Relaxed crystal structures

La5GaSn2 (I4/mcm), relaxed in r2SCAN:
{"group": "I4/mcm", "cell": {"a": 12.695, "c": 6.471}, "sites": [["La", "4b", 0, 0.5, 0.25], ["La", "16k", 0.081, 0.2098, 0], ["Ga", "4a", 0, 0, 0.25], ["Sn", "8h", 0.1604, 0.6604, 0]]}

Th5Rh2 (C2/c), relaxed in r2SCAN:
{"group": "C2/c", "cell": {"a": 17.208, "b": 6.427, "c": 7.154, "beta": 96.82}, "sites": [["Th", "4e", 0, 0.0947, 0.25], ["Th", "8f", 0.0962, 0.4128, 0.9166], ["Th", "8f", 0.2166, 0.1037, 0.3129], ["Rh", "8f", 0.1059, 0.1708, 0.5885]]}

Zr5Rh2 (C2/c), relaxed in r2SCAN:
{"group": "C2/c", "cell": {"a": 15.762, "b": 5.923, "c": 6.433, "beta": 95.94}, "sites": [["Zr", "4e", 0, 0.0888, 0.25], ["Zr", "8f", 0.0952, 0.4044, 0.9276], ["Zr", "8f", 0.2205, 0.0902, 0.3024], ["Rh", "8f", 0.1094, 0.1767, 0.5797]]}

Mg3Ag6Zn (P21/m), relaxed in r2SCAN:
{"group": "P2_1/m", "cell": {"a": 7.846, "b": 4.676, "c": 9.955, "beta": 108.46}, "sites": [["Mg", "2e", 0.0473, 0.25, 0.3913], ["Mg", "2e", 0.2672, 0.25, 0.9934], ["Mg", "2e", 0.8563, 0.25, 0.7857], ["Ag", "2e", 0.165, 0.25, 0.6863], ["Ag", "2e", 0.3627, 0.25, 0.2998], ["Ag", "2e", 0.5544, 0.25, 0.8716], ["Ag", "2e", 0.6574, 0.25, 0.177], ["Ag", "2e", 0.74, 0.25, 0.4857], ["Ag", "2e", 0.9628, 0.25, 0.0859], ["Zn", "2e", 0.4545, 0.25, 0.5874]]}

Mg3Ag6Zn (P4mm), relaxed in r2SCAN:
{"group": "P4mm", "cell": {"a": 3.281, "c": 16.097}, "sites": [["Ag", "1a", 0, 0, 0], ["Ag", "1a", 0, 0, 0.1825], ["Ag", "1a", 0, 0, 0.3856], ["Ag", "1a", 0, 0, 0.5891], ["Ag", "1a", 0, 0, 0.793], ["Zn", "1b", 0.5, 0.5, 0.0912], ["Mg", "1b", 0.5, 0.5, 0.286], ["Ag", "1b", 0.5, 0.5, 0.4874], ["Mg", "1b", 0.5, 0.5, 0.6893], ["Mg", "1b", 0.5, 0.5, 0.8963]]}

Y3Ni6Zn2 (Im-3m), relaxed in r2SCAN:
{"group": "Im-3m", "cell": {"a": 8.838}, "sites": [["Y", "12e", 0.2957, 0, 0], ["Ni", "24h", 0, 0.3372, 0.3372], ["Zn", "8c", 0.25, 0.25, 0.25]]}

Y3Pd6Zn2 (Im-3m), relaxed in r2SCAN:
{"group": "Im-3m", "cell": {"a": 9.421}, "sites": [["Y", "12e", 0.2998, 0, 0], ["Pd", "24h", 0, 0.3325, 0.3325], ["Zn", "8c", 0.25, 0.25, 0.25]]}

Y5GaSn2 (I4/mcm), relaxed in r2SCAN:
{"group": "I4/mcm", "cell": {"a": 11.934, "c": 6.165}, "sites": [["Y", "4b", 0, 0.5, 0.25], ["Y", "16k", 0.079, 0.2097, 0], ["Ga", "4a", 0, 0, 0.25], ["Sn", "8h", 0.1608, 0.6608, 0]]}
